Relaxed structures from a DFT study of a vacancy of O at the 180° domain wall on (010) in polar orthorhombic (Pca21) HfO2

They can include metastable forms and reference structures, such as a clean host or a free molecule. Learned potentials proposed many of the starting structures, and made any amorphous part.

The defect with the wall at one place (Hf56O111), relaxed in r2SCAN+rVV10:
167
Lattice="5.013 5.2835 0 -5.013 5.2835 0 0.0002 0.0002 35.412" pbc="T T T"
O -1.211 1.38 0.217
O -3.718 6.548 0.218
O 1.295 6.548 0.218
O -1.211 6.664 0.217
Hf 0.075 2.825 1.168
Hf -2.432 5.105 1.169
Hf 2.581 5.104 1.169
Hf 0.075 8.108 1.168
O -3.083 3.325 2.142
O 1.93 3.325 2.142
O -0.576 4.605 2.142
O -0.576 9.889 2.142
O -0.567 1.964 2.902
O -3.073 5.968 2.902
O 1.94 5.969 2.902
O -0.567 7.247 2.902
Hf 0.098 0.179 3.875
Hf 0.098 5.463 3.875
Hf -2.408 7.754 3.876
Hf 2.605 7.754 3.875
O -1.16 3.874 4.859
O -3.666 4.06 4.858
O 1.347 4.061 4.857
O -1.16 9.157 4.857
O -1.161 1.23 5.252
O 1.346 1.421 5.252
O -1.161 6.513 5.252
O 1.346 6.705 5.251
Hf 0.093 2.818 6.236
Hf -2.414 5.117 6.237
Hf 2.599 5.117 6.237
Hf 0.093 8.102 6.236
O -3.106 3.347 7.231
O 1.91 3.346 7.228
O -0.598 4.59 7.231
O -0.598 9.875 7.228
O -0.596 1.95 7.945
O -3.104 5.987 7.947
O 1.907 5.99 7.944
O -0.599 7.234 7.946
Hf 0.093 0.174 8.94
Hf 0.093 5.464 8.94
Hf -2.415 7.761 8.94
Hf 2.599 7.76 8.941
O -1.166 3.873 9.934
O -3.667 4.069 9.936
O 1.343 4.07 9.922
O -1.163 9.15 9.924
O -1.163 1.227 10.303
O 1.345 1.425 10.32
O -1.163 6.51 10.316
O 1.346 6.713 10.319
Hf 0.091 2.823 11.299
Hf -2.416 5.125 11.307
Hf 2.603 5.119 11.304
Hf 0.086 8.103 11.312
O 1.904 3.347 12.284
O -3.111 3.357 12.316
O -0.603 4.588 12.303
O -0.587 9.883 12.28
O -0.621 1.94 12.991
O -3.091 5.997 13.037
O 1.912 5.981 13.02
O -0.583 7.226 13.018
Hf 0.118 0.186 14.002
Hf 0.078 5.471 14.003
Hf -2.451 7.777 14.016
Hf 2.609 7.758 13.993
O -1.148 3.851 14.988
O -3.659 4.108 15.025
O 1.352 4.059 14.989
O -1.151 9.154 14.995
O -1.083 1.221 15.405
O -1.226 6.517 15.38
O 1.353 6.71 15.381
Hf 0.125 2.781 16.339
Hf -2.377 5.077 16.391
Hf 2.618 5.1 16.365
Hf 0.091 8.104 16.369
O 1.949 3.305 17.326
O -0.548 4.577 17.346
O -3.097 3.32 17.371
O -0.596 9.851 17.375
O -0.578 1.937 18.076
O -3.109 5.986 18.05
O 1.936 5.96 18.081
O -0.58 7.21 18.073
Hf 0.103 0.17 19.071
Hf 0.115 5.445 19.069
Hf -2.394 7.748 19.064
Hf 2.62 7.74 19.07
O -1.144 3.861 20.049
O 1.365 4.045 20.045
O -3.65 4.054 20.051
O -1.145 9.142 20.055
O -1.146 6.504 20.441
O -3.649 6.691 20.44
O 1.362 6.687 20.447
O -1.143 1.22 20.453
Hf 0.113 2.809 21.428
Hf -2.393 5.102 21.428
Hf 2.618 5.098 21.431
Hf 0.114 8.094 21.428
O -3.059 3.316 22.4
O 1.952 3.316 22.4
O -0.551 4.595 22.398
O -0.554 9.878 22.402
O -0.564 1.956 23.161
O -3.072 5.958 23.159
O 1.942 5.958 23.162
O -0.566 7.238 23.159
Hf 0.084 0.176 24.136
Hf 0.084 5.459 24.135
Hf -2.423 7.738 24.136
Hf 2.591 7.739 24.136
O 1.303 3.899 25.084
O -1.203 4.016 25.084
O 3.809 4.016 25.084
O 1.303 9.183 25.084
O -1.175 1.258 25.522
O -1.176 6.541 25.522
O -3.682 6.658 25.522
O 1.331 6.658 25.521
Hf 0.043 2.819 26.472
Hf -2.463 5.098 26.472
Hf 2.55 5.098 26.473
Hf 0.043 8.103 26.472
O -1.816 3.317 27.444
O -4.323 4.601 27.444
O 0.69 4.601 27.444
O -1.816 8.601 27.444
O 0.681 1.958 28.207
O -1.826 5.962 28.208
O 3.187 5.962 28.208
O 0.681 7.241 28.208
Hf 0.018 0.174 29.179
Hf 0.018 5.457 29.179
Hf -2.489 7.747 29.18
Hf 2.524 7.747 29.18
O 1.274 3.873 30.154
O -1.233 4.048 30.154
O 3.78 4.048 30.154
O 1.274 9.157 30.154
O -1.232 1.407 30.56
O -3.739 6.515 30.56
O 1.274 6.515 30.56
O -1.232 6.69 30.56
Hf 0.016 2.817 31.536
Hf -2.49 5.106 31.536
Hf 2.522 5.106 31.536
Hf 0.016 8.101 31.536
O -1.829 3.322 32.506
O -4.336 4.603 32.506
O 0.677 4.603 32.506
O -1.829 8.605 32.506
O 0.686 1.962 33.27
O -1.821 5.963 33.27
O 3.192 5.963 33.27
O 0.686 7.246 33.27
Hf 0.037 0.182 34.243
Hf 0.037 5.466 34.243
Hf -2.469 7.745 34.244
Hf 2.544 7.745 34.244
O -1.183 3.906 35.193
O -3.689 4.023 35.192
O 1.324 4.023 35.192
O -1.183 9.189 35.193
